Relaxed structures: amorphous Ti73Ge18Si9 oxide

A learned potential made each cell by melting and quenching, and DFT then relaxed it at 0 K.

A cell of the glass, with its volume free (Ge6O66Si3Ti24), relaxed in r2SCAN+rVV10:
99
Lattice="10.526 0 0 0 10.526 0 0 0 10.526" pbc="T T T"
Ti 4.194 2.06 0.167
O 1.952 9.75 0.185
Si 2.356 8.154 0.275
O 4.319 5.867 0.412
O 9.065 6.081 0.367
O 8.385 8.808 0.384
O 5.415 0.825 0.578
Ti 7.202 0.836 0.719
O 2.56 1.581 0.654
Ti 7.951 4.444 0.709
Ge 0.318 5.635 0.773
O 1.135 7.19 0.766
O 7.31 2.561 1.227
Ti 0.954 0.611 1.281
O 0.18 2.446 1.266
Ti 5.394 7.609 1.252
O 3.601 8.117 1.298
O 1.988 4.603 1.573
O 4.711 3.313 1.703
Ge 3.721 4.801 1.685
O 6.01 9.242 1.917
Ge 8.997 9.214 1.959
O 0.152 9.674 2.023
O 10.188 4.782 2.249
O 8.208 0.242 2.258
O 6.051 6.539 2.515
O 7.554 4.583 2.604
Ti 1.02 3.351 2.816
Ti 6.344 2.986 3.033
O 1.241 1.295 3.101
O 8.673 7.935 3.078
O 3.876 5.551 3.27
O 6.101 1.163 3.489
Ti 5.529 9.788 3.57
O 8.085 2.586 3.833
O 2.575 3.392 3.772
Ti 8.927 4.389 3.913
O 4.852 8.118 4.083
O 3.875 10.331 4.161
O 10.444 3.474 4.294
Ti 5.322 6.48 4.278
Ti 7.874 0.835 4.414
O 9.532 0.124 4.538
Ge 0.676 0.528 4.562
O 5.768 3.808 4.575
O 1.411 5.84 4.692
O 9.174 6.076 4.685
O 7.101 9.502 4.729
Ti 2.919 4.858 4.819
Ge 8.269 7.794 4.772
O 1.532 9.619 5.096
O 6.795 7.102 5.529
Si 3.113 9.817 5.497
O 4.098 5.989 5.676
O 0.892 1.645 5.886
Ti 0.188 6.295 5.902
O 9.62 8.049 5.93
O 8.103 4.209 5.967
O 7.416 1.494 6.112
Ti 6.529 3.373 6.353
O 3.697 8.574 6.357
O 3.261 0.557 6.505
O 2.7 3.786 6.519
O 0.018 4.74 6.937
Ti 0.96 2.981 6.989
O 1.295 7.309 6.996
Ti 6.105 8.437 7.019
O 4.918 2.333 7.13
O 5.688 10.258 7.35
O 9.34 10.389 7.361
Si 4.498 0.799 7.501
O 5.6 4.682 7.454
Ti 10.43 8.936 7.464
Ti 3.134 7.216 7.617
Ge 3.998 3.887 7.773
Ti 8.769 4.304 7.838
Ti 8.317 1.27 7.864
O 9.824 2.508 7.932
O 1.414 9.9 7.943
O 7.401 3.037 8.042
O 5.122 7.286 8.004
O 7.487 8.377 8.048
O 3.428 5.526 8.379
O 8.288 5.889 8.384
O 1.67 2.374 8.578
O 9.969 8.04 8.912
O 3.845 0.805 9.009
Ti 1.934 0.462 9.185
Ti 5.34 5.783 9.33
O 2.804 7.883 9.254
O 7.805 0.801 9.54
O 4.227 3.442 9.483
Ti 8.337 7.495 9.568
Ti 0.123 2.85 9.932
O 0.754 4.581 9.927
O 0.245 0.854 10.024
O 8.973 3.569 9.96
O 6.568 4.716 10.208
O 6.328 7.228 10.191

A cell of the glass, with its volume free (Ge6O66Si3Ti24), relaxed in r2SCAN+rVV10:
99
Lattice="10.4808 0 0 0 10.4808 0 0 0 10.4808" pbc="T T T"
Ti 8.881 3.347 0.017
O 7.56 4.837 0.13
O 4.653 0.81 0.313
O 10.154 1.991 0.39
O 1.284 7.672 0.389
Ti 2.642 8.865 0.362
Ti 3.519 4.127 0.649
Ti 10.139 8.672 0.571
Ti 7.893 6.414 1.027
O 7.616 1.965 1.077
O 6.527 7.718 1.212
O 0.933 10.018 1.167
O 0.774 5.394 1.434
O 3.937 8.131 1.389
Ti 7.032 9.456 1.643
O 2.892 2.71 1.672
O 8.766 8.948 1.716
Ti 4.84 6.522 1.772
Ge 3.974 1.375 1.873
O 9.186 3.744 2.008
O 3.624 5.221 2.081
O 6.355 5.37 2.398
O 8.883 6.331 2.415
O 3.072 10.439 2.383
Ti 8.633 2.098 2.595
O 5.309 1.965 2.804
Ti 10.318 5.123 2.882
O 5.643 9.719 2.899
O 7.712 0.339 3.112
Ti 1.098 10.441 3.112
O 10.097 1.077 3.291
O 2.256 8.337 3.459
O 4.828 7.247 3.575
Ti 4.036 9.07 3.671
O 7.391 2.875 3.825
O 0.774 3.839 3.809
O 0.019 9.09 3.846
Ge 6.767 4.554 3.896
Ti 6.098 0.998 4.201
O 0.278 6.475 4.169
Si 1.012 7.875 4.385
O 8.192 5.293 4.649
Ti 8.845 10.088 4.612
O 1.928 0.308 4.664
O 4.421 0.302 4.744
O 8.258 8.37 4.722
O 2.858 5.576 4.8
O 3.406 3.053 5.074
O 5.431 4.861 5.069
Ge 1.842 3.982 5.163
Ti 4.281 6.464 5.208
O 7.433 0.521 5.541
Ge 8.253 6.815 5.51
O 4.016 8.44 5.471
Ti 3.059 1.218 5.766
O 5.77 2.162 5.8
O 9.958 0.088 5.952
O 1.295 2.314 5.979
O 1.305 7.881 6.009
O 6.673 7.04 6.306
O 8.884 2.662 6.569
Ti 4.789 3.557 6.554
O 1.139 4.788 6.575
Ge 10.312 1.647 6.67
Ge 0.649 6.435 6.841
O 9.385 6.599 6.823
Ti 7.281 1.938 7.079
O 3.691 6.711 7.089
O 3.217 10.426 7.254
O 3.612 2.324 7.368
O 6.496 3.783 7.389
Ti 3.749 8.614 7.361
Si 6.649 7.629 7.833
O 5.457 8.743 7.853
O 8.116 0.621 8.071
O 4.432 4.647 8.143
O 0.353 1.311 8.296
O 7.932 8.478 8.312
O 5.621 1.284 8.524
O 1.253 6.592 8.486
Ti 3.682 1.141 8.849
O 6.548 6.342 8.776
Ti 3.392 6.08 8.895
Ti 6.193 4.562 9.148
Si 8.198 9.875 9.058
O 7.54 2.854 9.236
O 3.36 7.972 9.225
O 10.02 4.427 9.571
O 2.467 2.237 9.682
O 9.717 9.749 9.661
O 2.453 10.302 9.655
Ti 0.964 1.131 9.931
O 2.322 4.951 9.96
Ti 0.507 5.834 10.121
Ti 6.273 1.705 10.196
O 7.141 10.167 10.328
O 5.205 3.312 10.408
O 4.666 5.774 10.375
O 9.398 6.984 10.399

A cell of the glass, with its volume free (Ge6O66Si3Ti24), relaxed in r2SCAN+rVV10:
99
Lattice="10.7329 0 0 0 10.7329 0 0 0 10.7329" pbc="T T T"
O 7.261 2.649 0.097
O 5.936 5.159 0.102
Si 0.957 5.535 0.132
O 0.75 0.727 0.237
O 3.55 1.174 0.371
O 10.227 9.11 0.484
O 2.24 6.515 0.625
O 8.64 0.73 0.748
O 2.578 9.385 0.822
O 3.893 3.679 1.029
Ge 5.356 7.765 1.425
O 8.609 4.052 1.522
O 0.068 5.64 1.481
Ti 2.314 0.263 1.575
O 5.182 9.484 1.554
Ti 9.981 10.523 1.616
Ti 7.838 2.187 1.909
O 6.95 7.411 1.986
O 6.412 1.041 2.206
Si 2.681 6.479 2.247
O 1.801 2.297 2.414
O 4.246 6.835 2.4
Ge 3.103 3.477 2.56
Ge 9.694 4.929 2.595
O 0.767 0.112 2.722
O 9.514 1.718 2.714
O 8.925 9.485 2.735
O 2.424 5.04 2.961
Ti 5.427 10.573 2.987
O 3.544 0.299 3.083
O 1.826 7.494 3.154
Ti 7.916 8.21 3.343
O 7.174 3.114 3.407
O 8.897 6.253 3.444
Ti 0.307 1.865 3.658
O 4.125 2.926 3.865
O 10.45 3.917 3.862
O 6.467 9.265 4.02
Si 1.249 7.592 4.656
O 0.44 8.966 4.668
O 5.309 0.623 4.844
Ti 3.649 1.42 4.797
O 0.307 6.293 5.039
O 10.403 0.882 5.107
O 1.622 2.758 5.105
Ti 7.025 3.575 5.107
O 8.622 8.001 5.158
O 7.262 5.439 5.313
Ti 9.098 6.207 5.396
O 2.213 0.347 5.589
Ti 0.687 4.308 5.734
O 2.367 7.718 5.842
O 8.391 2.816 5.934
Ti 0.516 10.284 5.91
Ti 6.273 10.051 5.973
O 4.609 6.172 6.086
O 5.782 3.359 6.427
O 7.975 10.332 6.368
O 3.722 2.01 6.645
O 9.752 4.865 6.576
Ti 6.292 6.495 6.624
O 2.056 5.036 6.673
O 6.335 8.341 6.695
Ge 3.059 6.467 6.861
Ti 1.871 1.851 6.958
Ti 8.563 8.691 7.024
O 0.233 2.966 7.115
O 10.295 9.054 7.128
O 8.372 6.734 7.158
O 5.581 0.282 7.336
Ge 5.553 2.038 7.541
Ti 9.076 3.249 7.606
O 0.849 0.456 7.677
O 7.377 2.099 8.186
O 6.122 6.019 8.332
O 3.391 7.013 8.501
O 8.318 4.559 8.809
O 2.042 2.178 8.867
Ti 9.112 6.297 9.044
O 8.767 8.211 8.962
O 9.497 0.069 9.138
O 4.757 2.106 9.144
O 3.806 4.479 9.111
O 1.33 8.733 9.187
O 3.844 9.916 9.195
Ti 0.363 1.383 9.342
O 9.648 2.484 9.323
Ti 10.292 9.17 9.43
Ti 4.824 5.911 9.544
O 0.152 6.129 9.562
Ti 7.94 1.15 9.749
Ti 2.936 8.542 9.914
O 6.439 0.131 10.009
Ge 4.727 0.485 9.95
Ti 3.143 3.182 10.145
O 4.708 7.548 10.533
O 1.506 4.052 10.585
Ti 7.578 4.531 10.647
O 8.424 6.195 10.647

A cell of the glass, with its volume free (Ge6O68Si3Ti25), relaxed in r2SCAN+rVV10:
102
Lattice="10.8313 0 0 0 10.8313 0 0 0 10.8313" pbc="T T T"
O 9.091 5.637 0.119
O 6.322 1.911 0.214
Ge 10.226 0.797 0.342
O 4.557 7.826 0.528
O 9.064 10.311 0.57
O 9.234 2.166 1.014
O 0.762 6.084 1.097
O 4.169 1.81 1.33
O 1.83 3.551 1.324
O 0.726 0.923 1.514
Ti 2.361 1.895 1.504
Ti 7.59 2.501 1.451
Ti 8.076 6.608 1.467
O 6.508 9.629 1.485
O 1.913 8.597 1.638
Ti 5.552 0.413 1.676
O 6.384 6.199 1.769
O 3.581 5.554 1.95
Ge 1.887 5.141 2.02
Ge 4.753 6.85 1.978
O 8.571 8.206 2.188
Ti 8.2 10.058 2.421
O 7.204 1.004 2.487
O 7.628 3.889 2.626
O 9.753 10.818 3.047
O 4.631 0.012 3.133
Si 1.454 8.606 3.195
O 2.394 1.522 3.326
O 10.733 8.258 3.3
O 8.629 6.129 3.394
Ti 0.437 0.845 3.539
O 4.781 7.68 3.481
O 10.614 2.536 3.719
O 1.266 5.029 3.664
O 1.759 10.093 3.788
Si 7.853 4.785 3.966
O 2.213 7.592 4.207
Ti 9.236 7.861 4.243
O 7.889 9.416 4.201
Ge 3.331 0.148 4.305
O 6.439 5.151 4.628
O 8.792 4.072 5.074
Ti 1.517 6.007 5.127
O 8.346 1.316 5.228
Ti 4.027 7.803 5.172
O 3.909 9.543 5.234
Ti 9.714 2.53 5.256
O 4.537 3.281 5.309
O 3.459 5.781 5.325
O 0.36 0.735 5.434
O 10.632 6.857 5.453
O 9.832 9.309 5.672
O 3.408 1.068 5.802
Ti 5.037 4.924 5.756
Ti 8.309 10.428 5.785
O 8.265 7.396 5.966
O 5.497 7.145 6.176
O 1.193 5.08 6.695
O 6.803 9.835 6.748
Ti 4.055 2.34 6.847
Ge 0.231 10.421 6.838
O 10.384 2.771 7.044
O 3.015 7.781 7.012
Ti 9.963 7.567 7.128
Ti 6.883 7.741 7.155
O 9.471 0.204 7.389
O 5.266 4.08 7.49
O 2.584 2.98 7.625
O 0.444 8.774 7.563
Ti 0.988 3.771 7.826
O 1.485 0.386 7.881
O 7.334 1.372 8.001
O 7.079 6.245 8.115
O 8.607 8.482 8.24
Ti 9.083 1.965 8.267
Ti 6.265 10.808 8.268
O 4.756 1.169 8.364
O 9.907 6.234 8.47
O 8.573 3.695 8.673
Ti 3.446 7.78 8.656
O 5.277 8.724 8.727
O 4.205 6.165 8.986
Ge 5.173 4.757 9.136
Ti 8.163 5.297 9.274
Si 1.893 0.036 9.392
O 0.77 4.437 9.517
O 10.197 1.619 9.602
O 2.668 9.427 9.575
O 1.734 7.114 9.688
O 7.21 10.132 9.666
O 4.228 3.493 9.921
Ti 8.684 8.909 10.008
Ti 4.534 1.787 10.237
O 6.591 4.795 10.156
Ti 0.153 6.001 10.155
O 2.574 1.24 10.265
O 0.575 10.355 10.265
O 10.327 8.029 10.546
Ti 5.739 8.995 10.599
O 7.468 7.756 10.686
Ti 1.257 8.55 10.745
O 4.86 10.621 10.759

A cell of the glass, with its volume free (Ge6O66Si3Ti24), relaxed in r2SCAN+rVV10:
99
Lattice="10.5507 0 0 0 10.5507 0 0 0 10.5507" pbc="T T T"
O 8.257 1.897 0.014
O 0.044 5.92 0.141
O 5.295 8.931 0.297
O 7.451 4.846 0.45
O 2.835 8.09 0.4
Ti 5.437 0.169 0.581
Ti 6.886 3.15 0.652
Ge 2.406 1.471 0.785
O 4.711 6.518 0.759
O 7.665 7.313 0.78
O 10.505 3.445 1.091
O 10.414 8.558 1.175
Ti 6.317 5.93 1.417
Si 0.151 5.007 1.497
Ti 8.653 8.698 1.515
O 6.254 1.474 1.65
O 2.907 2.881 1.664
O 5.47 4.021 1.739
Ti 4.324 8.173 1.835
O 1.889 0.25 1.921
O 1.616 5.319 2.142
O 7.778 10.084 2.288
O 4.657 10.018 2.457
O 7.873 3.103 2.6
Ge 4.313 3.139 2.702
O 9.619 5.266 2.697
O 5.824 7.571 2.663
Ti 7.791 1.217 2.947
O 9.66 1.267 3.001
O 6.933 5.627 3.16
O 3.11 8.043 3.295
O 8.601 7.873 3.516
Si 2.037 4.763 3.611
Ti 8.309 4.498 3.691
Ti 1.937 10.2 3.661
O 4.449 1.771 3.77
O 3.645 4.413 3.75
O 0.643 8.973 3.87
O 1.121 3.51 3.951
Ti 5.054 0.07 4.212
Ge 0.044 2.166 4.162
Ti 6.866 7.307 4.273
O 6.294 9.11 4.529
O 1.212 0.965 4.636
O 6.864 1.067 4.579
O 1.886 5.962 4.695
Ge 9.705 8.63 4.685
Ge 3.182 7.13 4.785
O 6.299 3.694 4.937
O 3.378 10.09 4.904
O 4.858 6.56 5.03
O 9.333 3.061 5.067
O 8.152 5.73 5.142
O 8.85 9.958 5.395
Ti 5.08 4.804 5.806
O 10.25 7.655 6.066
Ti 6.804 2.339 6.174
O 7.306 7.714 6.178
Ti 7.203 9.717 6.243
O 2.686 7.937 6.291
O 5.296 10.339 6.402
O 3.474 4.603 6.634
Ti 7.888 6.051 6.896
Ti 9.711 3.424 7.033
O 9.789 5.231 6.993
Ge 1.055 8.185 7.023
O 1.302 9.922 7.024
Ti 3.589 9.945 6.959
O 5.279 2.522 7.093
O 6.196 5.378 7.066
O 7.591 0.87 7.159
O 0.594 2.222 7.162
O 7.915 3.41 7.181
O 3.114 0.923 7.89
O 7.725 9.238 8.059
Ti 1.177 0.843 8.239
Si 2.994 4.74 8.179
O 1.399 4.91 8.285
O 3.867 8.891 8.377
O 8.673 6.658 8.626
O 0.785 7.495 8.624
Ti 4.663 2.111 8.797
Ti 10.411 5.649 8.847
O 3.584 6.104 8.807
O 9.78 0.947 8.862
Ti 8.005 0.349 8.992
O 3.414 3.401 8.977
O 6.042 7.253 8.99
O 9.736 3.813 9.055
O 6.138 0.567 9.458
Ti 7.594 7.904 9.458
Ti 4.307 7.549 9.566
O 1.241 9.936 9.623
O 5.862 3.064 9.735
O 1.306 1.863 10.025
Ti 9.966 2.448 10.203
Ti 1.133 8.408 10.392
O 8.301 9.524 10.353
O 3.891 0.991 10.504

A cell of the glass, with its volume free (Ge6O66Si3Ti24), relaxed in r2SCAN+rVV10:
99
Lattice="10.5358 0 0 0 10.5358 0 0 0 10.5358" pbc="T T T"
Ti 9.039 2.659 0.402
O 7.743 0.847 0.501
Ti 5.925 7.348 0.649
Si 2.33 9.638 0.61
O 0.814 10.206 0.723
O 3.021 2.612 0.824
O 0.855 4.097 0.894
Ti 3.082 6.514 1.243
O 9.023 9.358 1.158
O 1.923 8.186 1.312
O 6.719 5.899 1.37
O 3.889 4.923 1.489
O 10.092 6.787 1.494
O 6.372 8.97 1.544
O 3.514 10.311 1.499
Ti 4.975 2.047 1.728
O 8.779 4.269 1.757
Ti 0.048 8.477 1.832
O 6.268 3.304 1.874
Ge 7.549 10.294 1.915
O 9.392 1.719 2.044
Si 7.222 4.6 2.205
O 4.395 7.674 2.15
Ti 2.589 3.882 2.272
Ti 10.49 5.191 2.349
O 5.868 0.614 2.408
O 1.8 5.734 2.457
Ti 4.744 9.42 2.627
O 3.646 2.341 3.064
O 1.064 0.541 3.315
Ge 10.506 1.93 3.332
O 0.942 3.384 3.256
O 8.156 10.065 3.522
O 0.09 8.471 3.634
O 7.21 4.824 3.788
O 3.581 4.552 4.133
O 10.105 5.433 4.109
O 5.849 9.221 4.229
O 3.594 9.89 4.156
Ge 2.147 0.186 4.618
O 9.626 1.907 4.845
O 7.793 7.363 4.795
Ti 3.896 2.923 4.884
O 5.621 2.381 4.969
Ti 7.575 9.16 5.025
O 4.05 7.334 5.098
Si 0.09 8.746 5.233
Ge 7.339 5.722 5.268
O 2.445 1.707 5.483
Ti 3.597 5.685 5.682
Ti 4.65 8.9 5.68
O 1.469 9.498 5.673
O 9.406 9.704 5.742
Ti 0.082 5.363 5.835
O 1.856 5.816 5.76
O 5.787 5.317 6.001
O 7.383 0.477 6.087
O 10.427 7.378 6.077
O 8.639 5.106 6.316
Ti 9.229 1.176 6.405
Ge 5.918 1.377 6.359
O 4.543 0.258 6.493
O 0.613 3.668 6.463
O 3.757 3.707 6.584
O 6.308 8.68 6.573
O 0.379 1.099 7.249
Ti 1.604 2.373 7.181
O 8.618 2.618 7.33
O 3.855 8.672 7.49
O 3.981 6.017 7.651
O 8.474 7.864 7.703
O 5.919 2.357 7.822
Ti 5.282 4.523 7.77
Ti 10.265 7.522 8.024
O 1.586 7.57 8.001
Ti 8.561 4.241 8.165
O 10.305 5.658 8.174
Ti 7.147 8.891 8.269
Ge 3.947 10.252 8.307
O 3.063 1.259 8.402
O 6.925 4.981 8.368
Ti 3.143 7.275 8.711
O 8.135 10.492 8.74
O 5.642 10.279 8.838
O 1.847 3.39 8.868
O 10.273 8.91 9.265
Ti 6.732 1.312 9.406
O 4.478 4.118 9.361
Ti 3.55 2.65 9.663
O 7.596 2.89 9.72
Ti 0.875 4.712 9.694
O 6.786 7.848 9.699
O 2.949 9.393 9.652
O 9.587 4.137 9.763
O 10.079 1.575 9.942
O 2.061 6.099 10.089
Ti 9.641 10.341 10.142
O 4.313 7.081 10.291
O 5.139 1.685 10.4
